Relaxed point defects in ScIr (Pm-3m)

Each is one defect in a periodic cell, named by the atoms that it adds and removes. Nearby atoms may have rearranged, and its site needn't be the most stable one. Unless it was free, the lattice is the bulk crystal's, which may come from another functional.

One Sc vacancy (Ir27Sc26), relaxed in r2SCAN:
53
Lattice="9.636 0 0 0 9.636 0 0 0 9.636" pbc="T T T"
Sc 3.124 0 0
Sc 6.512 0 0
Sc 0 3.124 0
Sc 3.199 3.199 0
Sc 6.437 3.199 0
Sc 3.199 6.437 0
Sc 6.437 6.437 0
Sc 0 6.512 0
Ir 1.611 1.611 1.611
Ir 4.818 1.59 1.59
Ir 8.025 1.611 1.611
Ir 1.59 4.818 1.59
Ir 4.818 4.818 1.6
Ir 8.046 4.818 1.59
Ir 1.611 8.025 1.611
Ir 4.818 8.046 1.59
Ir 8.025 8.025 1.611
Sc 0 0 3.124
Sc 3.199 0 3.199
Sc 6.437 0 3.199
Sc 0 3.199 3.199
Sc 3.2 3.2 3.2
Sc 6.436 3.2 3.2
Sc 0 6.437 3.199
Sc 3.2 6.436 3.2
Sc 6.436 6.436 3.2
Ir 1.59 1.59 4.818
Ir 4.818 1.6 4.818
Ir 8.046 1.59 4.818
Ir 1.6 4.818 4.818
Ir 4.818 4.818 4.818
Ir 8.036 4.818 4.818
Ir 1.59 8.046 4.818
Ir 4.818 8.036 4.818
Ir 8.046 8.046 4.818
Sc 3.199 0 6.437
Sc 6.437 0 6.437
Sc 0 3.199 6.437
Sc 3.2 3.2 6.436
Sc 6.436 3.2 6.436
Sc 0 6.437 6.437
Sc 3.2 6.436 6.436
Sc 6.436 6.436 6.436
Sc 0 0 6.512
Ir 1.611 1.611 8.025
Ir 4.818 1.59 8.046
Ir 8.025 1.611 8.025
Ir 1.59 4.818 8.046
Ir 4.818 4.818 8.036
Ir 8.046 4.818 8.046
Ir 1.611 8.025 8.025
Ir 4.818 8.046 8.046
Ir 8.025 8.025 8.025

One Ir vacancy (Ir26Sc27), relaxed in r2SCAN:
53
Lattice="9.636 0 0 0 9.636 0 0 0 9.636" pbc="T T T"
Sc 0.026 0.026 0.026
Sc 3.186 0.026 0.026
Sc 6.424 0 0
Sc 0.026 3.186 0.026
Sc 3.186 3.186 0.026
Sc 6.424 3.212 0
Sc 0 6.424 0
Sc 3.212 6.424 0
Sc 6.424 6.424 0.001
Ir 4.819 1.606 1.606
Ir 8.029 1.606 1.606
Ir 1.606 4.819 1.606
Ir 4.812 4.812 1.606
Ir 8.036 4.812 1.606
Ir 1.606 8.029 1.606
Ir 4.812 8.036 1.606
Ir 8.036 8.036 1.606
Sc 0.026 0.026 3.186
Sc 3.186 0.026 3.186
Sc 6.424 0 3.212
Sc 0.026 3.186 3.186
Sc 3.186 3.186 3.186
Sc 6.424 3.212 3.212
Sc 0 6.424 3.212
Sc 3.212 6.424 3.212
Sc 6.424 6.424 3.211
Ir 1.606 1.606 4.819
Ir 4.812 1.606 4.812
Ir 8.036 1.606 4.812
Ir 1.606 4.812 4.812
Ir 4.81 4.81 4.81
Ir 8.038 4.81 4.81
Ir 1.606 8.036 4.812
Ir 4.81 8.038 4.81
Ir 8.038 8.038 4.81
Sc 0 0 6.424
Sc 3.212 0 6.424
Sc 6.424 0.001 6.424
Sc 0 3.212 6.424
Sc 3.212 3.212 6.424
Sc 6.424 3.211 6.424
Sc 0.001 6.424 6.424
Sc 3.211 6.424 6.424
Sc 6.424 6.424 6.424
Ir 1.606 1.606 8.029
Ir 4.812 1.606 8.036
Ir 8.036 1.606 8.036
Ir 1.606 4.812 8.036
Ir 4.81 4.81 8.038
Ir 8.038 4.81 8.038
Ir 1.606 8.036 8.036
Ir 4.81 8.038 8.038
Ir 8.038 8.038 8.038
